Relaxed structures from a DFT study of Si on In's site at the In core of the 90° Shockley partial in InP (F-43m)

They can include metastable forms and reference structures, such as a clean host or a free molecule. Learned potentials proposed many of the starting structures, and made any amorphous part.

The defect in the dipole's cell (In287P288Si, charge +1), relaxed in r2SCAN:
576
Lattice="20.4103 -20.5032 0.021 22.9027 20.5032 -0.0398 0 0 16.707" pbc="T T T"
In 23.651 -16.659 0.024
P 11.416 -10.665 0.021
In 28.29 -9.854 0.008
P 21.138 -7.262 0.001
P 28.311 -7.295 0.011
In 8.951 -6.359 0.015
In 23.546 -6.4 -0.001
In 30.703 -6.44 0.025
P 30.782 -3.874 0.011
P 37.693 -3.929 -0.002
P 8.852 -3.798 0.016
P 23.695 -3.839 -0.005
In 3.963 -2.977 0.006
In 18.93 -2.987 -0.003
In 1.105 0.429 0.001
In 8.175 0.394 0.027
P 36.881 2.938 -0.008
P 22.063 2.988 -0.013
P 14.949 3.151 0.015
In 17.349 3.912 0.009
In 24.483 3.862 -0.015
P 24.598 6.418 -0.007
P 31.882 6.361 0.038
P 17.44 6.451 0.004
In 19.835 7.285 -0.004
In 27.019 7.266 -0.001
In 34.306 7.254 -0.009
P 12.652 9.794 -0.017
P 19.841 9.835 0.005
P 27.054 9.828 -0.007
In 15.047 10.631 0.029
In 22.238 10.694 -0.009
In 29.473 10.687 0.007
P 22.183 13.252 -0.015
P 29.442 13.252 -0.016
In 17.393 14.027 -0.005
In 24.588 14.105 -0.022
In 19.639 17.494 -0.033
P 3.531 -0.438 0.064
In 31.865 3.782 0.111
P 15.007 13.177 0.087
In 14.523 0.646 0.234
In 33.184 -3.09 0.288
P 33.931 -0.619 0.901
In 12.029 0.637 1.55
P 36.004 -0.631 1.742
P 12.753 -3.715 1.931
In 12.672 -6.298 2.03
P 30.05 -0.502 2.006
In 25.387 0.442 1.99
In 40.843 0.448 2.038
In 6.817 3.915 2.028
In 9.07 7.221 2.031
In 23.222 17.51 2.048
P 22.837 20.057 2.043
P 17.631 -17.506 2.088
In 20.042 -16.646 2.092
P 19.913 -14.093 2.09
P 27.077 -14.055 2.064
In 15.03 -13.264 2.096
In 22.316 -13.237 2.086
P 15.035 -10.684 2.091
P 22.284 -10.682 2.086
P 29.465 -10.737 2.099
In 31.86 -9.91 2.087
In 10.214 -9.761 2.114
In 17.463 -9.823 2.093
In 24.681 -9.82 2.085
P 31.844 -7.374 2.095
P 17.517 -7.256 2.098
P 24.72 -7.267 2.086
P 10.231 -7.173 2.101
In 19.944 -6.405 2.091
In 27.122 -6.432 2.085
P 27.229 -3.874 2.076
P 5.225 -3.809 2.106
P 20.099 -3.844 2.096
In 36.513 -3.145 2.101
In 22.524 -2.969 2.079
In 29.623 -3.044 2.094
In 7.647 -2.908 2.145
In 15.281 -2.934 2.058
P 15.894 -0.44 2.114
P 22.944 -0.428 2.057
In 4.77 0.431 2.132
In 18.274 0.424 2.104
P 4.455 2.986 2.097
P 18.497 2.982 2.081
P 25.704 2.99 2.061
In 35.545 3.723 2.079
In 28.16 3.824 2.072
In 20.894 3.854 2.082
In 13.753 3.964 2.107
P 35.507 6.32 2.067
P 21.005 6.41 2.085
P 28.242 6.392 2.081
P 13.844 6.486 2.076
In 30.676 7.241 2.131
In 16.256 7.27 2.095
In 23.407 7.28 2.084
P 16.242 9.81 2.116
P 23.438 9.839 2.082
P 30.705 9.823 2.095
In 18.636 10.664 2.095
In 25.849 10.699 2.081
P 18.583 13.214 2.094
P 25.814 13.262 2.07
In 20.97 14.085 2.076
In 28.23 14.131 2.075
P 20.835 16.641 2.057
In 34.224 -6.546 2.222
P 33.033 2.884 2.25
P 11.316 3.137 2.211
P 7.227 -0.36 2.251
P 34.164 -4.007 2.409
In 32.352 0.415 2.65
P 12.341 -0.43 3.89
In 28.829 0.426 4.038
In 37.082 0.427 3.991
In 11.64 -2.899 4.092
P 26.445 -0.445 4.13
P 39.56 -0.441 4.055
In 1.126 0.432 4.149
P 14.927 2.961 4.126
P 36.852 2.971 4.148
P 8.114 3.205 4.124
In 39.292 3.841 4.129
Si 10.262 3.954 4.098
P 10.26 6.245 4.114
P 24.436 16.648 4.14
In 19.632 17.521 4.132
P 21.241 -17.518 4.178
In 23.635 -16.654 4.18
P 16.276 -14.103 4.178
P 23.502 -14.103 4.176
In 18.696 -13.245 4.177
In 25.889 -13.243 4.167
P 11.42 -10.676 4.194
P 18.675 -10.685 4.177
P 25.852 -10.697 4.172
In 28.251 -9.885 4.167
In 13.834 -9.766 4.172
In 21.088 -9.83 4.175
P 21.139 -7.272 4.175
P 28.252 -7.346 4.174
P 13.861 -7.18 4.152
In 30.661 -6.598 4.187
In 16.312 -6.366 4.182
In 23.543 -6.403 4.171
In 9.029 -6.24 4.193
P 30.641 -4.075 4.166
P 37.698 -3.914 4.204
P 16.434 -3.801 4.189
P 23.686 -3.848 4.167
P 9.066 -3.628 4.198
In 3.936 -2.99 4.183
In 18.902 -2.968 4.179
In 26.092 -2.992 4.162
P 3.529 -0.448 4.173
P 19.357 -0.435 4.232
In 14.738 0.385 4.21
In 21.789 0.436 4.175
P 29.354 2.946 4.183
P 22.079 2.987 4.166
In 17.319 3.833 4.165
In 24.5 3.855 4.155
P 17.41 6.39 4.181
P 24.615 6.418 4.165
P 31.878 6.353 4.243
In 12.646 7.233 4.168
In 34.309 7.239 4.163
In 19.809 7.251 4.173
In 27.035 7.281 4.166
P 12.612 9.775 4.175
P 19.828 9.806 4.177
P 27.08 9.851 4.164
In 15.028 10.586 4.211
In 22.225 10.677 4.17
In 29.502 10.734 4.174
P 22.175 13.234 4.163
P 29.509 13.318 4.158
In 17.383 14.031 4.188
In 24.577 14.093 4.156
In 8.399 0.598 4.337
In 31.848 3.773 4.332
P 15.014 13.129 4.264
In 32.926 -3.128 4.488
P 32.252 -0.639 5.127
In 10.848 0.61 5.628
P 30.172 -0.636 5.949
P 11.307 3.155 5.966
P 36.12 -0.504 6.135
In 40.815 0.432 6.145
P 29.464 -10.735 6.236
In 29.582 -3.13 6.239
In 25.357 0.457 6.246
P 4.444 2.987 6.223
In 6.819 3.898 6.24
In 13.78 3.88 6.178
In 28.126 3.855 6.245
P 13.837 6.422 6.245
In 9.069 7.218 6.213
P 25.807 13.247 6.242
In 20.971 14.093 6.247
In 28.221 14.113 6.24
P 20.832 16.652 6.224
In 23.22 17.522 6.225
P 22.846 20.073 6.192
P 17.607 -17.517 6.259
In 20.026 -16.66 6.264
P 19.902 -14.103 6.268
P 27.078 -14.067 6.263
In 15.071 -13.22 6.268
In 22.308 -13.247 6.267
P 15.052 -10.653 6.257
P 22.275 -10.69 6.267
In 31.854 -9.888 6.289
In 10.216 -9.764 6.281
In 17.478 -9.812 6.264
In 24.672 -9.828 6.259
P 31.843 -7.35 6.297
P 17.529 -7.253 6.258
P 24.706 -7.277 6.263
P 10.231 -7.175 6.278
In 27.11 -6.46 6.264
In 19.953 -6.404 6.263
In 12.672 -6.303 6.266
P 27.191 -3.906 6.262
P 5.208 -3.832 6.261
P 20.105 -3.848 6.258
P 12.747 -3.716 6.269
In 36.504 -3.052 6.274
In 22.529 -2.977 6.259
In 7.614 -2.898 6.253
In 15.256 -2.921 6.304
P 7.008 -0.395 6.274
P 22.95 -0.439 6.262
In 4.627 0.424 6.286
In 18.13 0.427 6.314
P 18.477 2.974 6.258
P 25.685 3.001 6.255
In 20.886 3.84 6.253
In 35.638 3.846 6.278
P 21 6.4 6.259
P 28.232 6.415 6.262
P 35.556 6.407 6.253
In 16.24 7.25 6.27
In 23.405 7.267 6.252
In 30.663 7.268 6.307
P 16.238 9.794 6.296
P 23.436 9.828 6.255
P 30.701 9.842 6.27
In 18.634 10.648 6.264
In 25.847 10.686 6.252
P 18.591 13.198 6.265
In 34.235 -6.536 6.367
P 15.671 -0.385 6.432
P 33.218 2.94 6.431
P 34.189 -3.993 6.484
In 33.841 0.464 6.821
P 10.586 -0.392 8.003
In 11.276 -2.881 8.243
In 29.126 0.434 8.192
In 37.358 0.405 8.168
In 10.272 3.916 8.235
P 21.25 -17.517 8.343
In 23.653 -16.66 8.337
P 23.517 -14.102 8.349
In 25.894 -13.202 8.347
P 25.877 -10.657 8.343
In 28.288 -9.852 8.329
P 28.31 -7.293 8.345
P 13.893 -7.226 8.332
In 26.102 -2.966 8.344
P 39.744 -0.453 8.279
P 26.639 -0.438 8.262
In 1.113 0.429 8.349
In 21.769 0.439 8.334
P 36.881 2.938 8.345
P 7.935 2.979 8.321
P 22.065 2.989 8.346
P 29.388 2.975 8.312
P 14.942 3.103 8.3
In 17.334 3.895 8.332
In 24.484 3.863 8.343
In 39.296 3.855 8.322
P 10.265 6.45 8.304
P 24.599 6.419 8.348
In 12.666 7.26 8.335
In 19.83 7.279 8.348
In 34.306 7.254 8.346
P 12.652 9.796 8.341
P 27.056 9.83 8.347
In 22.236 10.693 8.343
P 22.183 13.251 8.336
P 29.445 13.257 8.337
In 17.393 14.027 8.349
In 24.588 14.105 8.33
P 24.456 16.663 8.312
In 19.638 17.495 8.321
P 16.28 -14.089 8.36
In 18.7 -13.235 8.359
P 11.416 -10.664 8.375
P 18.674 -10.674 8.359
In 13.842 -9.797 8.354
In 21.089 -9.821 8.357
P 21.136 -7.261 8.358
In 16.335 -6.396 8.354
In 23.545 -6.399 8.354
In 30.703 -6.439 8.373
In 8.954 -6.349 8.366
P 30.782 -3.872 8.361
P 37.692 -3.929 8.351
P 8.856 -3.785 8.359
P 16.485 -3.842 8.354
P 23.694 -3.838 8.352
In 3.964 -2.976 8.357
In 18.931 -2.988 8.355
P 19.366 -0.453 8.354
P 3.541 -0.435 8.412
In 8.186 0.403 8.373
P 17.436 6.438 8.358
P 31.883 6.361 8.392
In 27.02 7.268 8.353
P 19.839 9.83 8.355
In 15.047 10.63 8.387
In 29.474 10.691 8.36
P 15.007 13.176 8.441
In 31.865 3.782 8.467
In 33.184 -3.09 8.64
In 14.543 0.58 8.556
P 33.931 -0.617 9.254
In 12.057 0.596 9.829
P 36.004 -0.627 10.095
P 12.745 -3.701 10.278
In 25.386 0.44 10.348
P 11.417 3.047 10.328
P 17.639 -17.503 10.436
In 20.053 -16.648 10.436
P 19.918 -14.094 10.441
P 27.086 -14.06 10.417
In 22.323 -13.243 10.439
P 15.036 -10.682 10.448
P 22.291 -10.687 10.438
P 29.454 -10.684 10.429
In 31.861 -9.895 10.442
In 24.689 -9.823 10.438
P 31.847 -7.36 10.446
P 24.724 -7.27 10.437
In 19.944 -6.403 10.45
In 27.127 -6.438 10.431
In 12.669 -6.285 10.382
P 27.231 -3.878 10.426
In 22.523 -2.969 10.437
In 29.623 -3.044 10.445
In 15.276 -2.924 10.416
P 30.05 -0.502 10.359
P 22.942 -0.428 10.419
In 40.85 0.451 10.388
P 4.401 2.977 10.418
P 18.474 2.987 10.425
P 25.702 2.988 10.419
In 35.548 3.724 10.433
In 28.158 3.823 10.427
In 6.758 3.9 10.387
In 13.779 3.946 10.394
In 20.876 3.854 10.432
P 35.508 6.321 10.422
P 21.001 6.41 10.438
P 28.242 6.391 10.435
P 13.846 6.477 10.436
In 9.065 7.282 10.39
In 16.251 7.268 10.447
In 23.403 7.279 10.437
P 23.436 9.838 10.434
P 30.705 9.824 10.448
In 18.64 10.665 10.446
In 25.847 10.698 10.434
P 18.587 13.217 10.447
P 25.812 13.26 10.423
In 20.974 14.088 10.428
In 28.228 14.128 10.428
P 20.839 16.644 10.409
In 23.226 17.513 10.4
P 22.845 20.061 10.393
In 15.031 -13.263 10.451
In 10.213 -9.757 10.467
In 17.464 -9.821 10.451
P 17.517 -7.253 10.458
P 10.229 -7.167 10.452
P 5.223 -3.813 10.457
P 20.097 -3.842 10.457
In 36.515 -3.139 10.455
In 7.645 -2.914 10.492
P 15.902 -0.436 10.482
In 4.79 0.43 10.481
In 18.275 0.428 10.466
In 30.675 7.242 10.484
P 16.249 9.811 10.469
In 34.227 -6.537 10.575
P 7.247 -0.373 10.596
P 33.035 2.885 10.604
P 34.167 -4 10.762
In 32.352 0.416 11.003
P 12.305 -0.408 12.222
In 37.086 0.43 12.344
In 11.636 -2.879 12.442
P 39.567 -0.434 12.407
In 28.83 0.424 12.392
P 21.235 -17.518 12.531
In 23.632 -16.66 12.533
P 16.28 -14.102 12.532
P 23.51 -14.107 12.529
In 18.702 -13.248 12.53
In 25.9 -13.248 12.522
P 11.419 -10.673 12.547
P 18.681 -10.688 12.53
P 25.857 -10.7 12.526
In 28.253 -9.874 12.522
In 13.832 -9.759 12.525
In 21.095 -9.834 12.528
P 21.144 -7.275 12.529
P 28.253 -7.336 12.528
P 13.856 -7.171 12.505
In 30.663 -6.593 12.541
In 16.308 -6.356 12.54
In 23.549 -6.407 12.525
In 9.027 -6.238 12.546
P 30.643 -4.071 12.52
P 23.689 -3.851 12.521
P 9.061 -3.631 12.55
In 3.938 -2.99 12.536
In 18.894 -2.961 12.536
In 26.097 -3 12.516
P 26.447 -0.451 12.484
P 3.541 -0.446 12.523
In 1.136 0.434 12.5
In 21.781 0.437 12.536
P 29.355 2.945 12.537
P 14.905 2.976 12.473
P 22.063 2.99 12.519
P 36.859 2.974 12.501
P 7.885 3.1 12.49
In 17.297 3.834 12.516
In 39.303 3.841 12.482
In 10.273 3.933 12.469
In 24.488 3.853 12.508
P 17.409 6.391 12.533
P 24.612 6.416 12.518
P 10.266 6.474 12.471
In 34.309 7.241 12.516
In 12.658 7.298 12.519
In 19.805 7.252 12.526
In 27.032 7.279 12.519
P 12.646 9.833 12.526
P 19.829 9.807 12.53
P 27.078 9.849 12.517
In 22.225 10.678 12.523
In 29.5 10.732 12.527
P 22.175 13.236 12.516
P 29.507 13.315 12.511
In 17.397 14.048 12.541
In 24.577 14.094 12.51
P 24.438 16.65 12.493
In 19.64 17.53 12.485
P 37.705 -3.9 12.556
P 16.423 -3.79 12.553
P 19.346 -0.427 12.601
In 14.705 0.402 12.557
P 31.879 6.354 12.596
In 15.055 10.62 12.564
P 15.029 13.157 12.617
In 8.364 0.581 12.736
In 31.849 3.774 12.685
In 32.928 -3.124 12.842
P 32.253 -0.636 13.481
In 10.839 0.592 14.035
P 30.174 -0.636 14.304
P 36.122 -0.5 14.488
In 40.82 0.436 14.499
P 22.852 20.076 14.544
P 17.615 -17.514 14.617
In 20.037 -16.661 14.626
P 19.907 -14.104 14.623
P 27.086 -14.066 14.623
In 22.314 -13.253 14.62
In 15.073 -13.219 14.619
P 15.052 -10.651 14.607
P 22.282 -10.695 14.621
P 29.456 -10.686 14.614
In 31.857 -9.875 14.639
In 10.215 -9.764 14.634
In 17.48 -9.812 14.615
In 24.679 -9.83 14.613
P 17.53 -7.252 14.609
P 24.71 -7.279 14.618
P 10.229 -7.175 14.632
In 27.116 -6.467 14.627
In 19.954 -6.404 14.613
In 12.666 -6.292 14.619
P 27.195 -3.911 14.619
P 5.199 -3.846 14.616
P 20.105 -3.848 14.609
P 12.73 -3.703 14.628
In 29.585 -3.131 14.595
In 22.53 -2.978 14.61
In 36.507 -3.047 14.628
In 7.609 -2.928 14.614
P 22.95 -0.44 14.616
In 4.621 0.424 14.648
In 25.358 0.454 14.598
P 4.389 2.982 14.61
P 11.423 3.042 14.573
P 18.452 2.982 14.621
P 25.682 2.999 14.604
In 20.868 3.839 14.608
In 35.641 3.847 14.63
In 6.757 3.89 14.597
In 13.809 3.872 14.574
In 28.123 3.853 14.597
P 13.84 6.424 14.586
P 20.996 6.4 14.613
P 28.231 6.413 14.615
P 35.558 6.408 14.606
In 9.067 7.275 14.564
In 16.236 7.254 14.621
In 23.401 7.265 14.605
P 16.245 9.8 14.649
P 23.432 9.825 14.609
P 30.7 9.841 14.623
In 18.639 10.652 14.618
In 25.844 10.681 14.605
P 18.595 13.202 14.619
P 25.801 13.242 14.596
In 20.975 14.096 14.601
In 28.215 14.103 14.593
P 20.835 16.656 14.578
In 23.223 17.525 14.579
P 31.847 -7.337 14.653
In 34.238 -6.527 14.72
In 15.236 -2.9 14.664
P 6.988 -0.438 14.662
In 18.095 0.435 14.673
In 30.662 7.267 14.66
P 34.191 -3.985 14.838
P 15.621 -0.356 14.8
P 33.221 2.942 14.784
In 33.843 0.465 15.175
P 10.583 -0.404 16.431
In 29.127 0.434 16.545
In 37.359 0.405 16.522
In 11.269 -2.889 16.626
P 39.745 -0.453 16.63
P 26.642 -0.438 16.614
P 10.266 6.444 16.647
P 21.248 -17.517 16.719
P 16.28 -14.089 16.713
P 23.515 -14.101 16.712
In 18.7 -13.236 16.711
In 25.891 -13.198 16.689
P 18.675 -10.675 16.709
P 25.877 -10.654 16.705
In 13.842 -9.797 16.704
In 21.089 -9.822 16.706
P 13.892 -7.225 16.68
In 16.334 -6.395 16.702
P 16.483 -3.84 16.698
In 26.104 -2.967 16.697
P 19.357 -0.452 16.697
In 21.763 0.439 16.682
P 7.931 2.971 16.665
P 29.388 2.975 16.664
In 10.268 3.908 16.677
In 39.296 3.855 16.676
In 12.666 7.258 16.67
P 24.455 16.663 16.668
